Relaxed structures from a DFT study of a regular O atom near the interface of amorphous HfO2 on amorphous InGaZnO4

They can include metastable forms and reference structures, such as a clean host or a free molecule. Learned potentials proposed many of the starting structures, and made any amorphous part.

A reaction's end (Ga20HHf40In20O160Zn20, charge +1), relaxed in r2SCAN:
261
Lattice="11 0 0 0 11 0 0 0 26.3517" pbc="T T T"
O 7.876 1.048 0.06
O 6.051 8.409 0.12
In 1.722 9.324 0.231
O 4.388 5.713 0.441
O 5.176 0.102 0.474
Ga 0.886 4.34 0.717
O 3.438 8.28 0.664
In 9.54 2.178 0.872
O 10.4 5.616 0.898
Zn 5.222 2.04 0.99
O 0.2 7.984 1.12
O 7.631 9.788 1.541
Zn 6.967 7.515 1.613
O 7.185 5.449 1.678
In 4.834 9.578 1.823
In 1.891 1.049 1.907
In 9.694 9.572 1.858
O 0.744 10.306 1.858
Zn 7.257 0.623 2.036
O 0.748 2.843 1.983
O 1.845 5.359 2.001
O 3.661 2.162 2.211
Ga 8.998 5.525 2.221
In 3.629 6.614 2.187
O 8.783 7.467 2.307
O 6.607 2.459 2.352
Ga 0.645 6.771 2.457
O 9.25 0.893 2.63
O 9.226 3.684 2.64
O 5.338 7.76 2.811
Zn 2.955 3.788 2.902
Zn 6.161 4.254 2.858
O 3.204 10.438 2.872
O 1.987 7.827 3.106
O 5.853 10.89 3.378
O 4.5 4.918 3.483
O 10.457 5.95 3.645
Ga 1.595 9.606 3.57
Zn 4.231 0.948 3.723
Zn 8.109 2.487 3.806
In 0.103 3.87 3.781
O 10.312 9.326 3.945
O 1.244 0.628 4.092
In 10.197 0.454 4.549
O 7.635 6.01 4.546
In 9.1 7.611 4.498
O 1.993 3.966 4.595
In 5.742 7.2 4.783
Ga 6.865 10.397 4.801
O 3.587 6.801 5.03
O 7.286 8.666 4.98
O 6.788 3.272 5.054
O 8.183 0.707 5.208
O 10.229 2.684 5.222
O 3.745 1.748 5.414
O 1.912 9.35 5.457
In 3.631 4.783 5.569
Ga 7.259 4.824 5.898
Zn 5.461 2.165 6.038
In 2.006 0.677 6.08
Ga 2.981 8.041 6.18
O 5.989 0.118 6.279
O 5.619 5.588 6.336
O 9.949 7.511 6.452
O 10.945 10.88 6.474
O 4.8 8.463 6.639
Zn 0.239 8.931 6.631
Ga 10.669 3.119 6.958
Ga 7.77 0.995 7.056
O 8.34 4.894 7.402
Ga 4.904 10.142 7.392
O 0.106 4.845 7.454
O 1.032 1.98 7.639
O 3.234 4.506 7.597
Ga 9.732 6.123 7.603
O 3.122 10.594 7.588
O 6.473 2.228 7.713
Zn 5.551 6.97 7.726
O 2.045 7.664 7.739
O 9.214 2.215 7.777
O 8.479 10.636 8.076
Zn 1.759 5.697 8.161
In 10.417 0.45 8.453
O 7.203 7.282 8.667
O 0.4 9.484 8.726
In 7.788 3.433 8.933
Ga 2.275 9.538 8.905
O 5.753 10.361 8.971
Zn 2.135 2.275 9.136
Ga 4.248 4.529 9.216
In 7.554 9.212 9.234
O 4.513 6.406 9.251
Zn 5.506 1.337 9.377
O 10.173 6.68 9.359
O 3.988 2.706 9.575
O 2.074 0.179 10.025
O 6.133 4.481 9.988
O 3.6 8.818 9.971
O 2.361 5.37 10.132
Ga 10.811 8.345 10.072
O 7.115 1.895 10.333
H 3.001 0.202 10.355
O 10.176 1.004 10.423
In 6.334 6.606 10.539
Ga 3.126 7.083 10.543
O 9.231 9.119 10.632
O 8.907 3.953 10.675
Ga 9.582 5.672 10.806
O 4.634 0.534 10.999
O 1.556 2.629 10.991
O 1.336 7.904 11.025
O 6.471 8.769 11.062
Ga 4.859 9.714 11.071
In 8.401 0.651 11.363
Zn 0.752 0.658 11.564
O 8.166 6.467 11.642
In 3.561 2.068 11.739
Zn 6.865 3.415 11.688
Ga 1.686 4.38 11.655
O 4.546 6.795 11.848
O 10.972 5.145 11.883
O 3.506 4.054 12.208
In 9.83 3.234 12.54
O 0.328 9.986 12.545
In 8.572 8.473 12.569
O 4.27 9.451 12.81
O 7.939 2.171 12.898
Ga 4.52 5.344 12.925
Ga 1.06 8.336 12.928
O 8 10.517 13.011
O 6.21 4.567 13.137
O 10.803 1.566 13.197
O 2.664 1.04 13.3
O 10.396 7.491 13.331
O 2.016 6.715 13.424
O 1.176 3.92 13.585
Zn 5.573 8.364 13.573
Zn 7.759 5.825 13.753
O 7.238 7.66 13.888
O 9.386 4.642 14.011
Zn 10.349 10.726 13.97
Hf 0.235 5.744 14.14
Zn 3.271 10.337 14.168
Hf 1.446 2.129 14.491
Hf 7.439 0.966 14.628
O 4.295 5.577 14.746
O 1.85 8.882 14.727
O 5.656 2.267 15.036
Hf 2.993 7.178 15.269
Hf 5.674 4.245 15.411
O 4.708 8.269 15.357
O 9.009 10.893 15.359
O 0.695 0.338 15.515
O 8.443 2.368 15.719
O 7.346 5.21 15.692
O 6.111 10.84 15.728
O 2.898 2.657 15.837
O 1.653 5.69 15.811
O 0.097 2.813 15.921
O 10.209 6.031 15.917
O 3.351 10.775 16.059
Hf 9.2 4.28 16.213
Hf 4.542 1.285 16.523
Hf 10.014 1.174 16.576
Hf 1.309 9.748 16.728
Hf 5.866 9.057 16.813
O 7.53 8.038 16.933
O 2.407 7.871 17.134
O 10.815 8.269 17.133
O 5.376 4.26 17.332
Hf 1.782 3.366 17.49
Hf 0.612 6.425 17.455
O 10.896 4.348 17.654
O 10.494 10.614 17.81
O 5.103 7.414 17.919
O 5.863 1.471 18.036
O 8.316 4.623 17.971
Hf 9.05 8.753 18.143
Hf 6.761 6.117 18.155
O 9.337 1.987 18.299
O 3.478 2.282 18.26
O 2.26 10.269 18.353
O 5.106 9.929 18.54
O 7.957 10.399 18.542
O 1.033 1.984 18.647
O 2.124 5.157 18.551
Hf 3.552 8.501 19.019
Hf 5.223 3.215 19.159
O 8.126 7.188 19.209
Hf 9.839 3.783 19.312
O 10.594 6.137 19.32
Hf 9.68 0.419 19.642
Hf 2.567 0.845 19.683
O 5.848 5.286 19.695
O 1.669 7.776 19.683
Hf 6.319 0.257 19.754
O 9.99 8.963 19.969
O 6.849 2.497 20.165
O 4.564 1.276 20.371
Hf 1.393 5.772 20.38
O 8.645 4.777 20.549
O 0.524 0.177 20.608
O 3 9.927 20.616
O 0.437 4.035 20.718
O 4.27 7.595 20.659
O 9.7 2.202 20.762
O 4.165 3.832 20.789
O 8.118 0.165 20.915
Hf 9.267 6.688 20.924
Hf 0.803 9.13 21.042
O 2.277 1.999 21.379
O 5.991 9.928 21.448
Hf 4.681 5.719 21.589
Hf 7.535 3.538 21.737
O 0.171 7.028 21.75
Hf 0.389 2.236 21.872
O 7.91 7.829 21.86
O 2.557 5.934 21.991
Hf 4.127 2.334 22.322
O 6.522 5.205 22.283
Hf 4.187 9.226 22.256
Hf 7.901 9.779 22.393
O 2.087 8.69 22.604
O 10.078 9.556 22.566
O 4.031 0.225 22.839
O 6.162 2.415 22.875
O 8.97 5.656 22.867
O 5.095 7.386 23.092
O 4.158 4.289 23.211
O 8.709 2.905 23.261
O 0.616 0.815 23.449
O 0.41 3.4 23.516
Hf 1.538 6.964 23.455
Hf 7.254 6.724 23.56
O 8.514 0.122 24.008
O 7.259 8.759 24.121
O 3.262 2.119 24.295
Hf 9.698 4.421 24.344
Hf 10.399 10.423 24.368
O 3.966 9.266 24.507
O 6.12 0.301 24.57
Hf 7.309 1.989 24.578
O 0.101 6.024 24.603
O 2.959 6.34 24.708
Hf 4.123 0.241 24.867
O 5.896 5.838 24.885
O 0.61 8.633 24.882
Hf 1.206 2.068 24.999
Hf 4.011 4.352 25.177
O 8.489 6.338 25.271
Hf 4.587 7.422 25.312
O 8.256 3.59 25.628
O 5.577 3.066 25.723
Hf 7.271 10.019 25.791
O 10.792 0.817 25.916
O 10.758 3.359 25.919
Hf 10.154 7.28 25.862
O 9.299 9.257 25.904
O 2.275 3.684 26.018
O 2.38 0.386 26.119
Zn 6.877 4.836 26.228

A reaction's end (Ga20HHf40In20O160Zn20, charge +1), relaxed in r2SCAN:
261
Lattice="11 0 0 0 11 0 0 0 26.3517" pbc="T T T"
O 7.891 1.04 0.041
O 6.062 8.413 0.081
In 1.724 9.338 0.216
O 5.185 0.104 0.462
O 4.375 5.727 0.452
Ga 0.888 4.358 0.718
O 3.43 8.281 0.677
In 9.541 2.18 0.877
O 10.405 5.631 0.9
Zn 5.229 2.038 0.988
O 0.208 7.997 1.106
O 7.638 9.777 1.522
Zn 7 7.543 1.582
O 7.206 5.467 1.651
In 4.829 9.582 1.804
In 9.704 9.584 1.845
O 0.743 10.324 1.838
In 1.891 1.06 1.899
Zn 7.268 0.616 2.013
O 0.766 2.861 1.986
O 1.848 5.38 2.002
O 3.67 2.156 2.2
Ga 9.006 5.536 2.237
In 3.63 6.618 2.227
O 6.633 2.449 2.345
O 8.802 7.476 2.314
Ga 0.639 6.786 2.451
O 9.248 0.883 2.631
O 9.233 3.688 2.635
Zn 6.17 4.25 2.767
O 5.367 7.765 2.768
O 3.196 10.453 2.837
Zn 2.945 3.783 2.875
O 1.961 7.848 3.133
O 5.853 10.882 3.345
O 4.526 4.855 3.445
Ga 1.59 9.637 3.564
Zn 4.226 0.938 3.712
O 10.47 5.95 3.653
Zn 8.127 2.489 3.814
In 0.11 3.864 3.789
O 10.342 9.32 3.92
O 1.222 0.643 4.092
O 7.677 5.995 4.516
In 9.139 7.619 4.516
In 10.194 0.409 4.569
O 2.006 3.963 4.585
In 5.793 7.189 4.725
Ga 6.888 10.391 4.749
O 3.651 6.768 4.861
O 7.303 8.663 4.968
O 6.82 3.235 5.103
O 8.192 0.677 5.212
O 10.196 2.652 5.19
O 3.737 1.692 5.415
O 2.046 9.445 5.431
In 3.668 4.774 5.529
Ga 7.274 4.825 5.874
Zn 5.432 2.184 6.038
Ga 2.936 7.95 6.015
In 1.971 0.664 6.091
O 5.979 0.123 6.202
O 5.638 5.617 6.289
O 9.898 7.549 6.493
O 10.935 10.766 6.501
O 4.717 8.442 6.57
Zn 0.391 8.823 6.763
Ga 10.599 3.075 6.936
Ga 7.742 0.995 7.045
Ga 4.772 10.173 7.14
O 0.062 4.781 7.414
O 8.331 4.892 7.393
O 1.815 7.415 7.354
O 0.962 1.947 7.622
O 3.287 4.474 7.556
Ga 9.751 6.108 7.582
O 6.412 2.17 7.735
Zn 5.548 6.989 7.681
O 3.127 10.75 7.696
O 9.157 2.182 7.759
Zn 1.744 5.597 8.051
O 8.415 10.634 8.102
In 10.387 0.406 8.451
O 7.19 7.239 8.659
O 0.624 9.545 8.824
O 5.688 10.229 8.77
In 7.75 3.462 8.916
Zn 1.986 2.32 9.17
Ga 4.186 4.549 9.24
O 4.475 6.493 9.187
In 7.647 9.126 9.223
O 10.254 6.671 9.329
H 5.042 9.666 9.27
Ga 2.399 10.031 9.278
Zn 5.443 1.385 9.409
O 3.902 2.68 9.565
O 6.06 4.506 9.952
Ga 10.934 8.318 10.043
O 2.405 5.381 10.071
O 3.721 8.991 10.07
O 2.098 0.496 10.282
O 7.087 1.971 10.299
O 10.041 0.94 10.415
In 6.304 6.608 10.543
Ga 3.164 7.138 10.487
O 8.95 3.974 10.61
O 9.315 9.028 10.584
Ga 9.609 5.691 10.781
O 1.312 2.775 10.958
O 1.453 7.935 11.032
O 6.476 8.815 11.004
O 4.962 0.553 11.179
In 8.254 0.662 11.363
Ga 4.914 9.75 11.433
Zn 0.605 0.607 11.554
In 3.365 1.846 11.566
Ga 1.712 4.43 11.627
O 8.166 6.47 11.598
Zn 6.782 3.383 11.702
O 4.52 6.752 11.798
O 0.004 5.22 11.883
O 3.49 3.932 12.152
In 9.886 3.219 12.434
In 8.631 8.468 12.54
O 0.275 9.927 12.552
O 7.931 2.17 12.888
Ga 4.449 5.28 12.87
Ga 1.083 8.312 12.954
O 7.894 10.48 12.98
O 6.178 4.568 13.105
O 4.341 9.367 13.085
O 10.797 1.544 13.191
O 2.669 1.018 13.338
O 10.419 7.477 13.339
O 2.044 6.706 13.429
O 1.177 3.915 13.59
Zn 7.779 5.773 13.689
O 7.351 7.628 13.883
Zn 5.716 8.41 13.949
O 9.414 4.596 13.962
Zn 10.349 10.708 13.988
Hf 0.252 5.726 14.126
Zn 3.23 10.367 14.266
Hf 1.437 2.135 14.478
Hf 7.383 0.956 14.606
O 4.299 5.589 14.698
O 1.861 8.87 14.744
O 5.628 2.26 15.062
Hf 3.03 7.189 15.291
O 8.951 10.873 15.316
Hf 5.653 4.242 15.395
O 0.645 0.308 15.52
O 7.359 5.139 15.619
O 4.75 8.248 15.597
O 8.407 2.339 15.711
O 6.056 10.815 15.729
O 1.676 5.702 15.808
O 2.873 2.645 15.859
O 0.073 2.787 15.923
O 10.218 5.986 15.904
O 3.249 10.798 16.143
Hf 9.19 4.256 16.174
Hf 9.954 1.156 16.544
Hf 4.52 1.26 16.547
Hf 1.281 9.727 16.74
O 7.543 7.824 16.929
Hf 6.009 9.122 17.041
O 10.8 8.232 17.115
O 2.405 7.855 17.164
O 5.389 4.331 17.334
Hf 0.612 6.396 17.438
Hf 1.756 3.32 17.509
O 10.888 4.318 17.67
O 10.354 10.571 17.772
O 5.877 1.516 18.029
O 8.314 4.597 17.951
O 5.183 7.507 18.102
Hf 9.02 8.67 18.128
Hf 6.775 6.105 18.16
O 9.3 1.924 18.302
O 3.468 2.274 18.281
O 7.571 10.096 18.307
O 2.118 10.231 18.422
O 2.117 5.125 18.553
O 4.918 10.06 18.56
O 0.998 1.923 18.66
Hf 3.531 8.511 19.046
Hf 5.225 3.245 19.163
Hf 9.81 3.719 19.292
O 10.597 6.162 19.319
O 8.145 7.155 19.259
Hf 9.834 0.383 19.65
Hf 6.295 0.275 19.715
Hf 2.589 0.82 19.702
O 5.85 5.282 19.725
O 1.677 7.757 19.716
O 10.005 9.081 19.913
O 6.844 2.511 20.181
O 4.574 1.288 20.388
Hf 1.384 5.754 20.368
O 8.649 4.733 20.541
O 3.001 9.925 20.642
O 8.149 0.064 20.709
O 0.592 0.184 20.666
O 0.406 4.032 20.709
O 4.257 7.613 20.708
O 9.74 2.147 20.762
O 4.158 3.842 20.794
Hf 9.268 6.625 20.946
Hf 0.821 9.114 21.051
O 2.289 2.021 21.367
O 6.004 9.958 21.452
Hf 4.668 5.729 21.593
Hf 7.502 3.57 21.754
O 0.158 7.038 21.754
Hf 0.407 2.249 21.881
O 7.941 7.828 21.856
O 2.539 5.918 21.988
Hf 4.127 2.345 22.326
O 6.51 5.237 22.294
Hf 4.199 9.23 22.275
Hf 7.922 9.784 22.333
O 10.101 9.579 22.534
O 2.098 8.679 22.615
O 4.029 0.235 22.843
O 6.157 2.424 22.885
O 8.95 5.637 22.868
O 5.106 7.408 23.119
O 8.708 2.913 23.242
O 4.162 4.298 23.216
O 0.633 0.828 23.456
O 0.414 3.413 23.525
Hf 1.535 6.956 23.452
Hf 7.244 6.753 23.57
O 8.522 0.149 23.946
O 7.288 8.792 24.079
O 3.266 2.134 24.298
Hf 9.704 4.414 24.341
Hf 10.397 10.437 24.349
O 3.954 9.277 24.526
O 6.124 0.308 24.562
Hf 7.321 1.985 24.566
O 0.088 6.028 24.598
O 2.952 6.335 24.705
Hf 4.126 0.254 24.868
O 5.888 5.842 24.89
O 0.607 8.64 24.87
Hf 1.212 2.074 25.01
Hf 4.018 4.354 25.184
O 8.48 6.363 25.27
Hf 4.569 7.419 25.33
O 8.264 3.588 25.619
O 5.583 3.07 25.728
Hf 7.272 10.021 25.766
O 10.786 0.823 25.906
O 10.76 3.365 25.928
Hf 10.155 7.292 25.856
O 9.3 9.272 25.879
O 2.277 3.694 26.024
O 2.38 0.404 26.113
Zn 6.901 4.849 26.205

A reaction's end (Ga20HHf40In20O160Zn20, charge +1), relaxed in r2SCAN:
261
Lattice="11 0 0 0 11 0 0 0 26.3517" pbc="T T T"
O 7.873 1.042 0.059
O 6.055 8.402 0.103
In 1.724 9.32 0.231
O 4.394 5.703 0.43
O 5.185 0.089 0.47
Ga 0.888 4.339 0.716
O 3.438 8.267 0.66
In 9.532 2.169 0.868
O 10.402 5.61 0.896
Zn 5.227 2.028 0.978
O 0.211 7.971 1.122
O 7.634 9.778 1.536
Zn 6.983 7.501 1.58
O 7.192 5.433 1.673
In 4.845 9.563 1.813
In 1.885 1.048 1.892
In 9.699 9.549 1.853
O 0.741 10.302 1.854
O 0.764 2.849 1.989
O 1.854 5.363 1.998
Zn 7.254 0.594 2.063
O 3.66 2.163 2.197
Ga 9.005 5.521 2.228
In 3.638 6.606 2.176
O 8.782 7.457 2.319
O 6.601 2.425 2.355
Ga 0.655 6.77 2.471
O 9.237 3.678 2.627
O 9.235 0.901 2.66
Zn 6.171 4.225 2.841
O 5.358 7.742 2.776
O 3.202 10.446 2.824
Zn 2.959 3.784 2.909
O 1.992 7.824 3.138
O 5.849 10.853 3.423
O 4.52 4.903 3.485
Ga 1.623 9.616 3.572
Zn 4.229 0.936 3.693
O 10.467 5.937 3.651
Zn 8.147 2.461 3.788
In 0.107 3.85 3.788
O 10.317 9.299 3.929
O 1.224 0.622 4.095
O 7.672 5.973 4.538
In 9.115 7.606 4.521
In 10.186 0.387 4.575
O 1.999 3.99 4.604
In 5.79 7.135 4.725
Ga 6.816 10.355 4.876
O 6.825 3.249 5.032
O 3.684 6.827 5.004
O 7.263 8.625 5.02
O 8.166 0.644 5.241
O 10.205 2.643 5.207
O 3.752 1.719 5.39
O 2.057 9.439 5.446
In 3.64 4.807 5.576
Ga 7.278 4.796 5.898
Zn 5.467 2.162 5.964
In 2.014 0.636 6.075
Ga 2.998 8.027 6.159
O 5.641 5.57 6.334
O 5.982 0.083 6.392
O 9.909 7.529 6.482
O 10.94 10.747 6.491
Zn 0.383 8.807 6.747
O 4.732 8.495 6.787
Ga 10.639 3.074 6.944
Ga 7.757 1.002 7.057
O 8.327 4.907 7.42
O 1.805 7.449 7.424
O 0.065 4.78 7.458
Ga 4.841 10.161 7.522
O 0.999 1.932 7.609
O 3.262 4.468 7.609
Ga 9.752 6.115 7.598
O 6.485 2.306 7.652
Zn 5.563 6.96 7.71
O 3.111 10.772 7.721
O 9.185 2.192 7.779
Zn 1.736 5.624 8.098
O 8.412 10.656 8.133
In 10.399 0.399 8.418
O 7.183 7.316 8.685
In 7.791 3.462 8.938
O 0.58 9.563 8.854
Zn 5.462 1.509 9.161
Zn 2.02 2.28 9.163
O 5.623 10.532 9.16
Ga 4.193 4.554 9.271
O 4.512 6.445 9.252
In 7.545 9.226 9.285
Ga 2.353 10.012 9.258
O 10.218 6.686 9.35
O 3.957 2.666 9.589
O 6.104 4.478 9.995
O 3.627 8.898 9.956
O 2.399 5.403 10.114
Ga 10.879 8.346 10.08
O 2.247 0.471 10.336
O 7.037 1.876 10.338
O 10.181 0.99 10.374
In 6.319 6.61 10.545
Ga 3.142 7.147 10.534
O 9.264 9.083 10.608
O 8.901 3.965 10.672
Ga 9.58 5.697 10.794
O 1.382 2.787 10.937
O 1.385 7.907 11.065
O 6.46 8.789 11.07
Ga 4.896 9.824 11.057
H 5.891 1.124 11.265
In 8.451 0.699 11.364
Zn 0.704 0.607 11.578
O 5.102 0.67 11.643
In 3.376 1.917 11.602
O 8.155 6.477 11.624
Zn 6.898 3.471 11.709
Ga 1.69 4.45 11.652
O 10.964 5.213 11.892
O 4.541 6.764 11.867
O 3.481 3.964 12.171
In 9.904 3.266 12.528
O 0.259 9.94 12.539
In 8.583 8.482 12.565
O 4.162 9.411 12.718
O 7.964 2.199 12.868
Ga 4.476 5.263 12.901
Ga 1.056 8.324 12.955
O 8.023 10.535 12.981
O 10.78 1.534 13.17
O 6.206 4.583 13.152
O 2.624 1.02 13.303
O 2 6.679 13.431
O 10.38 7.495 13.365
Zn 5.487 8.291 13.457
O 1.11 3.906 13.581
Zn 7.745 5.855 13.778
O 7.194 7.684 13.842
O 9.359 4.647 14.009
Zn 10.31 10.709 13.972
Zn 3.276 10.322 14.141
Hf 0.205 5.746 14.155
Hf 1.427 2.115 14.486
Hf 7.412 0.974 14.602
O 4.258 5.531 14.726
O 1.841 8.86 14.715
O 5.648 2.267 15.037
Hf 2.983 7.145 15.26
O 4.693 8.247 15.286
Hf 5.668 4.242 15.403
O 8.965 10.886 15.355
O 0.666 0.323 15.502
O 8.412 2.365 15.706
O 7.329 5.232 15.716
O 6.092 10.837 15.701
O 2.871 2.636 15.832
O 1.633 5.67 15.818
O 0.062 2.795 15.913
O 10.185 6.027 15.933
O 3.342 10.755 16.033
Hf 9.188 4.267 16.215
Hf 4.532 1.272 16.509
Hf 9.982 1.159 16.566
Hf 1.306 9.742 16.714
Hf 5.845 9.037 16.754
O 7.524 8.055 16.909
O 2.405 7.863 17.121
O 10.812 8.265 17.127
O 5.357 4.247 17.322
Hf 1.772 3.357 17.488
Hf 0.605 6.419 17.459
O 10.89 4.337 17.647
O 10.49 10.609 17.804
O 5.092 7.395 17.87
O 5.854 1.458 18.021
O 8.308 4.602 17.973
Hf 6.756 6.103 18.13
Hf 9.042 8.751 18.13
O 3.47 2.268 18.25
O 9.332 1.984 18.292
O 2.26 10.266 18.336
O 2.12 5.145 18.549
O 5.112 9.908 18.502
O 7.969 10.406 18.542
O 1.026 1.986 18.659
Hf 3.554 8.491 18.997
Hf 5.218 3.203 19.146
O 8.123 7.176 19.183
Hf 9.84 3.777 19.311
O 10.592 6.118 19.318
Hf 9.675 0.418 19.635
Hf 6.317 0.243 19.736
Hf 2.564 0.837 19.675
O 5.847 5.277 19.676
O 1.666 7.763 19.665
O 9.984 8.934 19.963
O 6.846 2.486 20.151
O 4.561 1.264 20.359
Hf 1.394 5.762 20.378
O 8.647 4.772 20.549
O 0.519 0.162 20.602
O 4.273 7.582 20.635
O 3.002 9.914 20.598
O 0.439 4.027 20.722
O 9.697 2.197 20.757
O 4.165 3.822 20.78
O 8.114 0.161 20.912
Hf 9.264 6.689 20.909
Hf 0.801 9.115 21.027
O 2.275 1.987 21.376
O 5.987 9.918 21.43
Hf 4.685 5.711 21.575
Hf 7.532 3.525 21.723
O 0.172 7.02 21.742
O 7.901 7.825 21.844
Hf 0.387 2.227 21.867
O 2.561 5.931 21.984
Hf 4.187 9.217 22.241
Hf 4.127 2.325 22.313
O 6.525 5.197 22.27
Hf 7.901 9.773 22.384
O 2.085 8.683 22.592
O 10.072 9.546 22.562
O 4.031 0.215 22.83
O 6.161 2.405 22.867
O 8.974 5.661 22.866
O 5.093 7.38 23.077
O 4.16 4.28 23.201
O 8.706 2.902 23.252
O 0.614 0.807 23.447
Hf 1.539 6.959 23.448
O 0.407 3.39 23.513
Hf 7.258 6.719 23.55
O 8.515 0.114 24.008
O 7.263 8.754 24.111
O 3.262 2.111 24.287
Hf 9.699 4.414 24.336
Hf 10.4 10.413 24.363
O 3.964 9.257 24.499
O 6.119 0.295 24.564
Hf 7.308 1.985 24.572
O 0.105 6.015 24.598
O 2.96 6.331 24.699
Hf 4.123 0.232 24.857
O 5.899 5.832 24.871
O 0.615 8.625 24.879
Hf 1.204 2.062 24.995
Hf 4.011 4.342 25.167
O 8.49 6.336 25.271
Hf 4.588 7.414 25.299
O 8.257 3.585 25.62
O 5.579 3.057 25.713
Hf 7.275 10.017 25.783
O 10.791 0.811 25.915
O 10.757 3.352 25.921
Hf 10.162 7.267 25.86
O 9.304 9.247 25.904
O 2.274 3.68 26.011
O 2.381 0.381 26.11
Zn 6.883 4.838 26.217
